Relaxed structures from a DFT study of the gas-phase abstraction Ru(cymene)(tmm) + H → Ru(cyclo[C(CH(CH3)2)CHCHC(CH2)CHCH])(tmm) + H2; cymene: p-cymene, tmm: trimethylenemethane

They can include metastable forms and fragments. Learned potentials proposed many of the starting structures.

A free molecule (14 C, 19 H and 1 Ru atoms, doublet), relaxed in ωB97X-D3(BJ):
34
pbc="F F F"
Ru 0.581 -0.152 0.859
C 0.081 -0.787 2.857
H 0.6 -0.242 3.652
H -0.981 -0.982 3.038
C 0.826 -1.74 2.08
C 2.158 -1.317 1.747
H 2.738 -1.929 1.048
H 2.743 -0.785 2.504
C 0.092 -2.245 0.95
H -0.968 -2.478 1.088
H 0.619 -2.878 0.228
C 1.959 2.84 1.562
H 3.044 2.891 1.449
H 1.489 3.392 2.379
C 1.181 2.052 0.686
C 1.775 1.229 -0.343
H 2.863 1.221 -0.437
C 1.001 0.455 -1.234
H 1.492 -0.145 -2.001
C -0.412 0.345 -1.05
C -1.204 -0.543 -1.994
H -0.575 -1.43 -2.18
C -1.414 0.188 -3.328
H -1.942 -0.457 -4.048
H -0.456 0.491 -3.778
H -2.019 1.098 -3.178
C -2.535 -1.026 -1.418
H -2.399 -1.48 -0.426
H -3.258 -0.199 -1.325
H -2.985 -1.778 -2.085
C -1.031 1.11 -0.025
H -2.103 1.027 0.152
C -0.239 1.878 0.864
H -0.721 2.377 1.707

The reactants' complex (14 C, 21 H and 1 Ru atoms, doublet), relaxed in ωB97X-D3(BJ):
36
pbc="F F F"
Ru 0.585 -0.212 0.731
C 1.476 -2.105 0.202
H 0.784 -2.852 -0.202
H 2.443 -2.041 -0.307
C 1.428 -1.824 1.612
C 0.094 -1.77 2.143
H -0.633 -2.51 1.794
H -0.04 -1.439 3.178
C 2.253 -0.716 2.007
H 3.242 -0.616 1.549
H 2.175 -0.354 3.038
C 1.382 2.842 1.869
H 1.249 3.909 1.627
H 1.047 2.678 2.903
H 2.455 2.608 1.815
C 0.603 1.983 0.91
C -0.692 1.517 1.233
H -1.128 1.761 2.203
C -1.389 0.64 0.341
H -2.346 0.225 0.659
C -0.836 0.252 -0.901
C -1.546 -0.672 -1.872
H -0.753 -1.216 -2.412
C -2.343 0.15 -2.894
H -2.812 -0.503 -3.648
H -3.143 0.72 -2.392
H -1.697 0.871 -3.419
C -2.429 -1.714 -1.182
H -3.308 -1.25 -0.706
H -1.863 -2.254 -0.407
H -2.804 -2.443 -1.916
C 0.469 0.755 -1.224
H 0.95 0.417 -2.144
C 1.171 1.617 -0.357
H 2.18 1.943 -0.612
H 3.775 1.602 -3.22
